Relaxed point defects in Cu2CdSnSe4 (I-42m)

Each is one defect in a periodic cell, named by the atoms that it adds and removes. Nearby atoms may have rearranged, and its site needn't be the most stable one. Unless it was free, the lattice is the bulk crystal's, which may come from another functional.

One Cu vacancy (Cd6Cu11Se24Sn6), relaxed in r2SCAN:
47
Lattice="2.9263 -8.7788 -5.7338 2.9263 8.7788 -5.7338 11.7051 5.8526 0" pbc="T T T"
Cd 17.504 5.912 -11.417
Se 10.201 1.49 -9.859
Se 13.193 4.34 -9.851
Se 16.067 7.422 -9.812
Cu 8.75 5.822 -8.661
Cu 14.654 5.867 -8.66
Cu 5.847 -2.916 -8.604
Cu 11.69 2.912 -8.58
Cu 8.746 0.038 -8.537
Se 7.29 -4.426 -7.357
Se 7.198 1.452 -7.385
Se 4.49 4.413 -7.386
Se 4.403 -1.436 -7.33
Se 10.27 -1.422 -7.347
Se 13.129 1.425 -7.314
Se 10.263 4.429 -7.339
Se 7.288 7.273 -7.341
Se 13.147 7.278 -7.347
Sn 5.885 0.003 -5.763
Cd 8.722 2.878 -5.783
Cd 2.98 2.972 -5.786
Sn 5.798 5.859 -5.754
Sn 5.846 -5.815 -5.713
Cd 2.98 -2.975 -5.678
Cd 8.779 -2.925 -5.735
Sn 11.707 -0.031 -5.703
Sn 11.717 5.845 -5.736
Cd 8.773 8.778 -5.734
Sn 11.71 11.706 -5.733
Se 7.275 4.442 -4.154
Se 4.408 -4.503 -4.08
Se 7.283 -1.43 -4.119
Se 4.424 1.417 -4.148
Se 10.273 1.456 -4.136
Se 13.132 4.411 -4.116
Se 4.418 7.309 -4.119
Se 10.287 7.285 -4.123
Se 13.14 10.263 -4.132
Cu 2.933 -0.009 -2.869
Cu 8.798 0.006 -2.875
Cu 5.857 2.924 -2.902
Cu 8.774 5.858 -2.875
Cu 11.723 2.907 -2.803
Cu 11.712 8.779 -2.839
Se 1.512 1.494 -1.59
Se 7.351 1.5 -1.615
Se 10.207 4.372 -1.601
